Relaxed surfaces of Zn3Ni4Pb (P4/nmm)

Miller indices refer to the conventional cell with roughly a = 3.9 Å, c = 15.1 Å. A slab's termination, or an adsorbate's site, needn't be the most stable one. Unless it was free, the lattice is the bulk crystal's, which may come from another functional.

A (001) slab (8 Ni, 2 Pb and 6 Zn atoms), relaxed in r2SCAN:
16
Lattice="3.7077 0 0 0 3.7077 0 0 0 28.2232" pbc="T T F"
Pb 1.854 0 7.222
Ni 0 0 9.142
Ni 1.854 1.854 9.142
Zn 1.854 0 10.811
Zn 0 1.854 10.762
Ni 0 0 12.45
Ni 1.854 1.854 12.45
Zn 1.854 0 14.118
Zn 0 1.854 14.105
Ni 0 0 15.773
Ni 1.854 1.854 15.773
Zn 0 1.854 17.412
Zn 1.854 0 17.462
Ni 0 0 19.082
Ni 1.854 1.854 19.082
Pb 0 1.854 21.001
